Relaxed structures from a DFT study of an O vacancy near the interface of monoclinic HfO2(001) on amorphous SiO2

They can include metastable forms and reference structures, such as a clean host or a free molecule. Learned potentials proposed many of the starting structures, and made any amorphous part.

A periodic cell (Hf50O177Si39, charge -1, net moment 1 μB), relaxed in r2SCAN:
266
Lattice="11.4649 0 0 0.1224 11.5557 0 0 0 26.6217" pbc="T T T"
O 10.498 1.843 0.105
O 0.543 4.088 0.062
O 2.873 8.633 0.092
O 7.941 8.844 0.135
O 3.451 11.319 0.065
O 1.145 6.735 0.172
O 6.172 4.167 0.301
O 2.778 2.297 0.505
O 9.662 5.306 0.55
O 0.58 9.325 0.469
O 7.446 0.262 0.628
Hf 5.669 11.406 0.721
O 5.439 7.02 0.811
Hf 3.522 6.786 1.008
Hf 10.005 9.027 0.989
Hf 0.784 2.24 1.232
Hf 7.77 4.505 1.256
Hf 9.12 0.795 1.408
Hf 4.748 3.199 1.395
Hf 2.405 10.103 1.538
Hf 0.164 5.605 1.605
O 3.634 4.884 1.749
Hf 6.825 7.991 1.715
O 1.193 0.323 1.756
O 8.324 2.7 1.812
O 5.876 9.742 1.913
O 10.65 7.37 2.012
O 5.495 1.451 2.365
O 10.12 10.7 2.393
O 7.777 6.174 2.483
O 0.925 3.778 2.552
O 3.321 8.398 2.566
O 10.823 1.747 2.744
O 8.632 8.672 2.743
O 3.864 10.998 2.74
O 6.311 4.031 2.826
O 1.753 6.296 2.769
O 3.571 2.859 3.243
O 1.189 9.728 3.189
O 8.146 0.568 3.291
O 10.378 5.147 3.27
O 5.907 7.589 3.526
Hf 7.149 2.303 3.697
Hf 2.635 4.632 3.701
Hf 9.531 6.996 3.739
Hf 0.353 11.541 3.651
Hf 4.811 9.363 3.763
Hf 3.981 1.052 4.029
Hf 8.668 10.31 4.109
Hf 10.875 3.349 4.158
Hf 6.331 5.702 4.194
Hf 1.816 8.012 4.179
O 1.941 0.813 4.381
O 8.867 3.048 4.503
O 4.346 5.377 4.476
O 6.668 10.025 4.471
O 11.292 7.628 4.572
O 5.873 1.323 5.036
O 10.558 10.554 5.045
O 1.318 3.61 5.102
O 8.251 5.932 5.129
O 3.738 8.15 5.177
O 11.149 1.47 5.341
O 4.393 10.735 5.343
O 6.617 3.776 5.39
O 2.069 6.021 5.383
O 9.001 8.378 5.393
O 3.599 2.016 5.924
O 8.284 11.31 5.931
O 10.51 4.371 5.969
O 5.981 6.563 6.085
Hf 1.593 1.726 6.275
Hf 8.491 4.056 6.349
Hf 6.271 10.949 6.302
Hf 3.914 6.373 6.379
Hf 10.931 8.616 6.35
Hf 3.004 9.598 6.624
Hf 9.909 0.413 6.699
Hf 5.322 2.748 6.713
Hf 0.792 5.045 6.775
Hf 7.728 7.342 6.794
O 2.073 11.395 6.982
O 8.982 2.239 7.138
O 4.361 4.517 7.136
O 6.744 9.113 7.104
O 11.323 6.839 7.225
O 10.876 10.279 7.629
O 6.228 1.057 7.657
O 1.659 3.335 7.712
O 8.591 5.641 7.784
O 4.003 7.952 7.793
O 4.816 10.523 7.925
O 0.106 1.279 7.955
O 7.022 3.628 7.997
O 2.432 5.9 8.031
O 9.365 8.176 8.063
O 1.891 9.23 8.394
O 8.829 0.078 8.523
O 4.289 2.42 8.55
O 11.159 4.691 8.627
O 6.682 7.032 8.696
Hf 1.089 11.083 8.848
Hf 7.914 1.869 8.897
Hf 5.658 8.808 8.915
Hf 3.329 4.197 8.96
Hf 10.239 6.501 9.069
Hf 4.718 0.575 9.264
Hf 9.372 9.825 9.345
Hf 0.166 2.879 9.365
Hf 7.107 5.205 9.43
Hf 2.493 7.552 9.411
O 2.712 0.219 9.641
O 7.394 9.524 9.733
O 9.642 2.426 9.88
O 5.1 4.889 9.856
O 0.53 7.088 9.916
O 6.599 0.825 10.25
O 11.253 10.112 10.193
O 2.029 3.156 10.301
O 8.967 5.376 10.419
O 4.426 7.722 10.395
O 0.468 0.973 10.537
O 7.335 3.284 10.535
O 5.138 10.22 10.506
O 2.825 5.589 10.621
O 9.691 7.904 10.746
O 2.113 8.865 11.044
O 4.322 1.589 11.075
O 8.969 10.945 11.143
O 11.26 3.856 11.267
Hf 2.32 1.192 11.507
O 6.715 6.11 11.531
Hf 9.22 3.621 11.59
Hf 4.708 5.925 11.608
Hf 7.062 10.442 11.596
Hf 0.117 8.257 11.686
Hf 6.133 2.182 11.782
Hf 10.754 11.532 11.816
Hf 3.847 9.459 11.878
Hf 1.565 4.579 12.013
Hf 8.423 7.019 12.368
O 7.538 8.748 12.386
O 3.021 11.132 12.356
O 5.004 3.834 12.479
O 1.471 6.906 12.551
O 11.023 9.839 12.706
O 9.641 1.643 12.801
O 2.537 2.873 12.84
O 7.205 0.658 12.879
O 7.608 3.065 13.048
O 4.002 7.736 13.016
O 0.697 0.661 13.14
O 9.375 4.92 13.106
O 5.458 10.488 13.079
O 10.493 7.072 13.175
O 3.291 5.404 13.253
Si 3.996 3.078 13.53
O 4.77 1.574 13.621
Si 8.247 1.695 13.64
Si 2.713 6.892 13.579
O 0.509 4.799 13.657
Si 10.61 5.586 13.936
Si 5.028 0.021 14.235
O 1.597 9.814 14.263
O 8.086 6.919 14.364
Si 0.832 11.284 14.448
O 3.886 3.53 15.036
O 10.786 11.036 15.044
O 2.279 7.387 15.067
O 3.932 10.995 15.087
O 8.195 1.666 15.269
O 6.137 0.216 15.388
O 10.436 5.398 15.544
Si 1.586 8.782 15.526
O 8.933 9.14 15.545
O 1.527 0.403 15.703
Si 8.228 7.673 15.759
O 11.496 8.638 15.929
Si 10.336 9.787 15.985
Si 6.883 1.366 16.223
Si 2.894 11.097 16.302
O 5.98 2.715 16.424
O 6.768 7.847 16.416
Si 4.593 3.568 16.471
O 2.414 9.579 16.688
O 4.782 5.139 16.789
O 9.05 6.929 16.978
Si 10.271 5.88 17.074
O 3.503 2.95 17.484
O 10.236 10.348 17.485
O 3.411 0.295 17.571
O 0.168 6.596 17.584
O 7.207 0.774 17.694
O 4.569 7.7 17.651
Si 6.077 8.314 17.78
Si 4.207 6.137 17.932
O 6.299 9.904 17.863
O 2.628 5.973 18.125
O 10.021 4.716 18.224
Si 3.069 1.675 18.358
O 1.494 1.687 18.688
Si 7.026 11.078 18.707
Si 1.219 6.38 18.782
Si 10.062 10.583 19.057
O 6.646 7.708 19.189
O 4.981 5.667 19.27
O 8.463 10.669 19.361
O 10.725 0.376 19.464
O 1.379 7.732 19.636
O 3.979 1.74 19.675
Si 10.713 4.401 19.689
O 0.659 5.2 19.735
Si 0.377 1.473 19.846
O 10.762 9.372 19.883
O 5.951 11.394 19.871
O 11.018 2.847 19.969
Si 6.142 6.448 20.07
O 7.392 5.479 20.336
O 1.817 10.159 20.443
Si 0.743 8.934 20.484
Si 4.822 0.804 20.68
O 9.8 4.872 20.942
O 1.18 1.028 21.205
O 5.837 1.74 21.502
O 5.467 6.841 21.5
O 3.678 0.014 21.551
Si 8.333 5.031 21.574
Si 2.195 11.263 21.587
O 5.215 4.215 21.988
O 0.551 8.502 22.037
O 7.746 3.61 22.153
Si 6.242 3.02 22.38
Si 5.034 5.716 22.587
O 8.306 6.202 22.716
O 1.716 10.624 23.017
O 3.548 5.86 23.136
Si 0.748 9.344 23.407
O 6.059 2.483 23.902
O 6.015 5.822 23.867
Si 7.401 6.603 24.025
O 10.777 9.822 23.95
O 10.12 0.706 24.331
O 7.11 8.163 24.287
O 11.246 2.988 24.42
O 1.71 4.693 24.367
O 8.277 10.403 24.505
O 3.532 1.444 24.582
Si 3.218 5.191 24.591
O 1.35 8.405 24.572
O 10.704 5.498 24.765
Si 9.803 10.769 24.81
Si 4.809 2.438 24.911
O 4.147 3.901 24.93
Si 0.336 4.363 25.079
Si 11.094 1.612 25.209
O 8.147 6.011 25.338
Si 7.272 9.416 25.328
O 1.127 1.054 25.645
O 5.938 10.2 25.738
O 3.451 6.223 25.75
Si 9.695 6.216 25.801
Si 2.757 1.094 25.971
O 10.127 7.734 26.001
Si 1.378 8.218 26.177
O 5.22 1.836 26.374
O 9.969 10.774 26.424

A periodic cell (Hf50O177Si39, charge -2), relaxed in r2SCAN:
266
Lattice="11.4649 0 0 0.1224 11.5557 0 0 0 26.6217" pbc="T T T"
O 3.455 11.308 0.044
O 10.502 1.833 0.113
O 0.545 4.077 0.069
O 1.118 6.721 0.143
O 2.867 8.609 0.081
O 7.941 8.842 0.147
O 6.193 4.162 0.303
O 0.573 9.323 0.419
O 2.778 2.289 0.5
O 9.662 5.3 0.547
O 7.444 0.261 0.632
Hf 5.666 11.4 0.74
O 5.434 7.022 0.824
Hf 3.516 6.779 1.032
Hf 10.013 9.021 0.997
Hf 0.787 2.224 1.247
Hf 7.782 4.502 1.274
Hf 9.119 0.787 1.421
Hf 4.767 3.195 1.403
Hf 2.403 10.085 1.522
Hf 0.176 5.601 1.614
O 1.199 0.311 1.744
O 3.658 4.869 1.745
Hf 6.818 7.992 1.74
O 8.341 2.698 1.823
O 5.876 9.746 1.922
O 10.651 7.36 2.008
O 5.505 1.442 2.365
O 10.107 10.69 2.39
O 7.784 6.171 2.492
O 0.93 3.767 2.557
O 3.33 8.399 2.558
O 1.789 6.288 2.724
O 3.85 11.01 2.72
O 10.835 1.72 2.758
O 6.318 4.024 2.832
O 8.636 8.661 2.754
O 1.13 9.68 3.088
O 3.584 2.853 3.24
O 8.14 0.564 3.294
O 10.392 5.142 3.277
O 5.905 7.583 3.533
Hf 7.154 2.3 3.707
Hf 2.644 4.627 3.696
Hf 0.388 11.484 3.657
Hf 9.547 6.997 3.753
Hf 4.776 9.367 3.781
Hf 3.985 1.044 4.029
Hf 8.661 10.304 4.116
Hf 10.884 3.328 4.16
Hf 6.329 5.709 4.209
Hf 1.847 8.044 4.212
O 1.945 0.829 4.372
O 8.873 3.039 4.511
O 4.353 5.36 4.48
O 6.666 10.017 4.487
O 11.313 7.638 4.569
O 5.875 1.33 5.04
O 10.544 10.558 5.043
O 1.32 3.597 5.101
O 8.264 5.929 5.134
O 3.818 8.11 5.18
O 11.154 1.468 5.358
O 6.626 3.774 5.397
O 2.067 5.988 5.354
O 9.021 8.376 5.403
O 4.403 10.761 5.354
O 3.6 2.022 5.924
O 8.281 11.326 5.932
O 10.513 4.364 5.969
O 5.995 6.556 6.099
Hf 1.595 1.724 6.274
Hf 8.496 4.06 6.348
Hf 10.991 8.622 6.346
Hf 6.272 10.951 6.305
Hf 3.892 6.398 6.378
Hf 2.978 9.585 6.567
Hf 9.909 0.415 6.693
Hf 5.317 2.759 6.711
Hf 0.795 5.04 6.763
Hf 7.74 7.347 6.792
O 2.07 11.398 6.988
O 8.987 2.245 7.148
O 4.357 4.523 7.145
O 6.76 9.117 7.117
O 11.31 6.824 7.224
O 10.871 10.291 7.63
O 6.231 1.073 7.661
O 1.66 3.335 7.715
O 8.594 5.642 7.789
O 4.011 7.962 7.817
O 4.84 10.535 7.933
O 0.105 1.281 7.965
O 7.023 3.636 8.002
O 2.412 5.902 8.028
O 9.37 8.175 8.082
O 1.853 9.22 8.37
O 8.819 0.079 8.524
O 4.285 2.423 8.555
O 11.154 4.684 8.629
O 6.688 7.037 8.707
Hf 1.094 11.078 8.837
Hf 7.912 1.871 8.892
Hf 3.327 4.205 8.949
Hf 5.658 8.813 8.909
Hf 10.241 6.499 9.062
Hf 4.723 0.578 9.259
Hf 9.37 9.829 9.336
Hf 0.167 2.877 9.36
Hf 7.107 5.21 9.422
Hf 2.489 7.564 9.385
O 2.717 0.212 9.65
O 7.398 9.521 9.749
O 9.643 2.422 9.892
O 5.101 4.893 9.861
O 0.527 7.092 9.916
O 11.246 10.112 10.195
O 6.599 0.826 10.255
O 2.027 3.156 10.304
O 8.961 5.379 10.425
O 4.422 7.725 10.405
O 0.472 0.973 10.54
O 7.334 3.286 10.537
O 5.141 10.222 10.511
O 2.819 5.591 10.616
O 9.689 7.902 10.761
O 2.109 8.882 11.027
O 4.324 1.591 11.081
O 8.968 10.951 11.149
O 11.26 3.864 11.27
Hf 2.324 1.192 11.501
O 6.713 6.12 11.54
Hf 9.22 3.626 11.584
Hf 4.706 5.938 11.595
Hf 7.064 10.44 11.597
Hf 0.116 8.268 11.676
Hf 6.134 2.187 11.778
Hf 10.754 11.537 11.809
Hf 3.839 9.464 11.87
Hf 1.568 4.581 12
Hf 8.426 7.022 12.36
O 7.548 8.754 12.405
O 3.02 11.138 12.372
O 5.005 3.835 12.483
O 1.47 6.926 12.547
O 11.033 9.85 12.712
O 9.642 1.643 12.808
O 2.533 2.877 12.84
O 7.201 0.663 12.886
O 3.993 7.762 13.032
O 0.691 0.668 13.145
O 7.609 3.071 13.051
O 9.382 4.922 13.106
O 5.458 10.488 13.085
O 3.292 5.419 13.246
O 10.494 7.082 13.187
Si 3.994 3.078 13.524
O 4.763 1.575 13.631
Si 8.246 1.7 13.638
Si 2.709 6.903 13.575
O 0.521 4.814 13.657
Si 10.617 5.591 13.93
Si 5.022 0.021 14.233
O 1.592 9.815 14.271
O 8.082 6.908 14.367
Si 0.822 11.283 14.443
O 3.879 3.536 15.031
O 2.27 7.384 15.072
O 3.931 10.992 15.096
O 10.779 11.036 15.051
O 8.192 1.67 15.27
O 6.128 0.22 15.393
O 10.435 5.388 15.541
Si 1.58 8.78 15.529
O 8.927 9.135 15.546
O 1.518 0.4 15.704
Si 8.226 7.665 15.755
O 11.491 8.64 15.94
Si 10.328 9.786 15.984
Si 6.877 1.373 16.217
Si 2.885 11.096 16.3
O 5.978 2.724 16.421
O 6.77 7.836 16.425
Si 4.589 3.575 16.461
O 2.407 9.578 16.694
O 4.776 5.146 16.783
O 9.052 6.926 16.978
Si 10.272 5.874 17.065
O 3.505 2.955 17.48
O 10.213 10.346 17.485
O 3.396 0.297 17.573
O 0.171 6.587 17.575
O 7.199 0.784 17.694
O 4.568 7.706 17.655
Si 6.08 8.315 17.783
Si 4.206 6.142 17.929
O 6.311 9.905 17.86
O 2.628 5.977 18.133
O 10.022 4.715 18.222
Si 3.063 1.682 18.352
O 1.488 1.709 18.683
Si 7.022 11.088 18.705
Si 1.216 6.384 18.779
Si 10.055 10.595 19.055
O 6.638 7.715 19.2
O 4.982 5.666 19.264
O 10.724 0.389 19.446
O 8.458 10.691 19.37
O 1.366 7.742 19.623
O 3.969 1.746 19.673
Si 10.709 4.407 19.691
O 0.654 5.208 19.738
Si 0.375 1.483 19.842
O 10.757 9.389 19.884
O 5.936 11.395 19.86
O 11.015 2.855 19.978
Si 6.134 6.449 20.075
O 7.386 5.481 20.335
O 1.817 10.165 20.433
Si 0.738 8.944 20.479
Si 4.817 0.813 20.674
O 9.792 4.881 20.939
O 1.177 1.03 21.197
O 3.676 0.022 21.548
O 5.841 1.751 21.482
O 5.451 6.839 21.499
Si 8.326 5.039 21.575
Si 2.193 11.265 21.583
O 5.21 4.216 21.989
O 0.547 8.507 22.026
O 7.741 3.616 22.152
Si 6.237 3.023 22.381
Si 5.026 5.716 22.596
O 8.299 6.216 22.707
O 1.716 10.622 23.008
O 3.542 5.861 23.147
Si 0.748 9.341 23.405
O 6.056 2.469 23.893
O 6.018 5.823 23.863
O 10.781 9.822 23.948
Si 7.403 6.607 24.029
O 10.118 0.702 24.334
O 7.106 8.162 24.296
O 11.235 2.984 24.427
O 1.713 4.666 24.368
O 1.361 8.388 24.548
O 8.28 10.391 24.505
O 3.531 1.446 24.577
Si 3.215 5.183 24.603
O 10.712 5.494 24.765
Si 9.803 10.764 24.817
Si 4.811 2.433 24.914
O 4.164 3.902 24.914
Si 0.337 4.355 25.09
Si 11.093 1.605 25.217
O 8.156 5.999 25.324
Si 7.273 9.415 25.345
O 1.129 1.043 25.628
O 5.939 10.2 25.742
O 3.442 6.207 25.765
Si 9.699 6.212 25.802
Si 2.756 1.087 25.968
O 10.113 7.735 25.989
Si 1.374 8.201 26.158
O 5.225 1.836 26.373
O 9.966 10.771 26.426

A periodic cell (Hf50O177Si39, charge -2), relaxed in r2SCAN:
266
Lattice="11.4649 0 0 0.1224 11.5557 0 0 0 26.6217" pbc="T T T"
O 10.541 1.794 0.131
O 0.567 4.047 0.077
O 2.905 8.598 0.089
O 7.972 8.794 0.135
O 3.493 11.288 0.072
O 1.171 6.695 0.181
O 6.222 4.131 0.311
O 2.814 2.264 0.51
O 9.675 5.274 0.539
O 0.619 9.282 0.519
O 7.487 0.214 0.641
O 5.478 6.977 0.798
Hf 5.709 11.371 0.755
Hf 3.564 6.743 1.01
Hf 10.033 8.979 1.021
Hf 0.822 2.191 1.256
Hf 7.812 4.45 1.286
Hf 9.157 0.736 1.446
Hf 4.793 3.161 1.413
Hf 2.46 10.069 1.547
Hf 0.171 5.557 1.619
O 3.664 4.837 1.743
Hf 6.867 7.934 1.72
O 1.245 0.283 1.781
O 8.369 2.642 1.825
O 5.926 9.692 1.914
O 10.684 7.328 2.034
O 5.527 1.405 2.364
O 10.184 10.637 2.425
O 7.8 6.124 2.495
O 3.37 8.348 2.54
O 0.948 3.732 2.563
O 3.928 10.95 2.742
O 10.858 1.695 2.762
O 6.345 3.969 2.833
O 1.774 6.237 2.761
O 8.663 8.625 2.752
O 8.187 0.505 3.304
O 3.592 2.806 3.254
O 10.404 5.105 3.282
O 1.311 9.707 3.258
O 5.935 7.546 3.521
Hf 7.186 2.24 3.714
Hf 2.646 4.569 3.711
Hf 0.379 11.507 3.694
Hf 9.567 6.974 3.8
Hf 4.882 9.321 3.771
Hf 3.993 1 4.066
Hf 1.838 7.927 4.118
Hf 10.893 3.3 4.189
Hf 6.375 5.655 4.207
Hf 8.731 10.237 4.178
O 1.97 0.74 4.432
O 4.369 5.335 4.441
O 8.884 2.998 4.518
O 6.703 9.985 4.475
O 11.33 7.595 4.583
O 5.886 1.287 5.037
O 1.344 3.562 5.118
O 8.284 5.897 5.136
O 3.68 8.165 5.13
O 10.632 10.512 5.084
O 4.398 10.682 5.327
O 11.176 1.43 5.357
O 6.634 3.741 5.392
O 2.07 5.998 5.363
O 9.021 8.365 5.407
O 8.315 11.295 5.932
O 3.613 1.939 5.968
O 10.516 4.306 5.978
O 6.002 6.536 6.058
Hf 1.593 1.646 6.349
Hf 3.938 6.303 6.327
Hf 6.301 10.941 6.308
Hf 8.494 4.035 6.377
Hf 11.198 8.618 6.419
Hf 5.338 2.72 6.728
Hf 3.041 9.567 6.737
Hf 9.937 0.39 6.772
Hf 0.787 4.995 6.794
Hf 7.757 7.363 6.822
O 4.361 4.483 7.12
O 6.739 9.107 7.111
O 2.076 11.297 7.055
O 9.002 2.242 7.185
O 11.235 6.73 7.192
O 6.248 1.062 7.655
O 1.671 3.284 7.717
O 4.033 7.854 7.682
O 10.769 10.256 7.676
O 8.559 5.615 7.795
O 1.312 8.791 7.878
O 4.87 10.574 7.878
O 0.122 1.22 7.963
O 6.998 3.621 8
O 2.426 5.864 7.98
O 9.301 8.112 8.144
O 8.748 0.078 8.529
O 4.317 2.428 8.577
O 11.171 4.627 8.657
O 6.609 7.036 8.696
Hf 7.887 1.871 8.917
Hf 3.311 4.185 8.949
Hf 5.526 8.825 8.915
Hf 1.256 10.713 8.937
Hf 10.245 6.471 9.085
Hf 2.423 7.641 9.225
Hf 4.69 0.576 9.29
Hf 9.264 9.813 9.337
Hf 0.158 2.765 9.356
Hf 7.077 5.231 9.421
O 2.706 0.289 9.653
O 7.274 9.532 9.757
O 9.626 2.382 9.932
O 5.065 4.898 9.85
O 0.5 7.086 9.984
O 11.101 10.092 10.215
O 6.552 0.849 10.272
O 2.035 3.091 10.28
O 8.956 5.372 10.41
O 4.274 7.717 10.383
O 7.319 3.303 10.54
O 1.947 9.275 10.544
O 5.026 10.226 10.533
O 0.454 0.93 10.57
O 2.758 5.548 10.592
O 9.614 7.932 10.759
O 4.296 1.589 11.132
O 8.879 10.978 11.157
O 11.274 3.759 11.313
Hf 2.28 1.167 11.521
O 6.685 6.151 11.498
Hf 9.223 3.649 11.595
Hf 4.664 5.989 11.574
Hf 11.519 8.455 11.611
Hf 6.969 10.462 11.61
Hf 10.539 0.068 11.806
Hf 6.099 2.239 11.78
Hf 3.641 9.407 11.8
Hf 1.611 4.483 11.919
Hf 8.39 7.083 12.325
O 7.508 8.793 12.428
O 2.927 11.093 12.385
O 4.929 3.872 12.51
O 1.809 7.849 12.555
O 10.987 9.975 12.745
O 9.588 1.695 12.84
O 7.141 0.737 12.893
O 2.498 2.871 12.882
O 4.254 7.81 13.048
O 7.584 3.153 13.06
O 9.468 5.002 13.06
O 3.17 5.611 13.126
O 10.493 7.258 13.143
O 5.391 10.532 13.064
O 0.626 0.755 13.181
O 0.647 5.268 13.432
Si 3.966 3.065 13.555
Si 2.834 7.14 13.57
O 4.723 1.594 13.693
Si 8.185 1.766 13.653
Si 10.659 5.778 13.849
Si 4.987 0.019 14.247
O 8.1 6.906 14.342
O 1.557 9.951 14.345
Si 0.773 11.393 14.495
O 3.829 3.639 15.023
O 2.38 7.518 15.095
O 3.898 11.013 15.124
O 10.755 11.096 15.147
O 8.135 1.726 15.282
O 6.112 0.212 15.397
O 10.569 5.457 15.456
Si 1.58 8.865 15.544
O 8.925 9.133 15.539
O 1.507 0.53 15.732
Si 8.23 7.66 15.73
O 11.486 8.638 15.909
Si 10.322 9.782 15.998
Si 6.827 1.386 16.22
Si 2.846 11.174 16.317
O 5.904 2.726 16.409
O 6.783 7.83 16.423
Si 4.547 3.624 16.456
O 4.782 5.186 16.787
O 2.339 9.677 16.752
O 9.058 6.878 16.922
Si 10.316 5.877 16.995
O 3.461 3.025 17.488
O 10.195 10.248 17.532
O 3.408 0.365 17.574
O 0.163 6.629 17.574
O 7.169 0.816 17.7
O 4.574 7.747 17.65
Si 6.095 8.33 17.773
Si 4.199 6.187 17.919
O 6.34 9.915 17.851
O 10.074 4.684 18.128
O 2.62 6.027 18.11
Si 3.062 1.738 18.361
O 1.491 1.734 18.707
Si 7.014 11.11 18.705
Si 1.208 6.402 18.769
Si 10.042 10.584 19.082
O 6.644 7.723 19.194
O 4.947 5.706 19.27
O 10.733 0.38 19.418
O 8.446 10.732 19.39
Si 10.714 4.398 19.624
O 1.335 7.741 19.646
O 3.98 1.8 19.678
O 0.663 5.191 19.695
Si 0.362 1.483 19.84
O 5.905 11.4 19.846
O 10.988 2.849 19.96
O 10.727 9.403 19.967
Si 6.126 6.461 20.064
O 7.359 5.464 20.305
Si 0.723 8.94 20.512
O 1.802 10.161 20.454
Si 4.804 0.83 20.665
O 9.78 4.898 20.852
O 1.144 1.027 21.209
O 3.654 0.047 21.536
O 5.846 1.734 21.492
Si 8.329 5.03 21.524
O 5.47 6.841 21.506
Si 2.175 11.272 21.59
O 5.236 4.206 21.987
O 7.765 3.603 22.119
O 0.576 8.485 22.062
Si 6.263 3.01 22.372
Si 5.052 5.705 22.59
O 8.313 6.202 22.664
O 1.716 10.626 23.025
O 3.565 5.83 23.142
Si 0.764 9.333 23.43
O 6.096 2.463 23.892
O 6.045 5.815 23.859
Si 7.435 6.597 23.997
O 10.786 9.793 23.961
O 7.141 8.153 24.272
O 10.148 0.673 24.358
O 11.265 2.951 24.441
O 1.749 4.625 24.379
O 8.298 10.387 24.53
O 3.573 1.417 24.589
Si 3.249 5.152 24.597
O 1.369 8.401 24.597
O 10.757 5.471 24.77
Si 9.825 10.739 24.84
Si 4.854 2.409 24.918
O 4.198 3.876 24.926
Si 0.37 4.322 25.096
Si 11.128 1.574 25.233
O 8.203 5.997 25.286
Si 7.295 9.388 25.342
O 1.168 1.015 25.648
O 3.474 6.193 25.745
Si 9.733 6.19 25.794
O 5.962 10.166 25.754
Si 2.798 1.063 25.979
O 10.173 7.704 26.012
Si 1.403 8.183 26.202
O 5.265 1.808 26.377
O 10.007 10.728 26.449
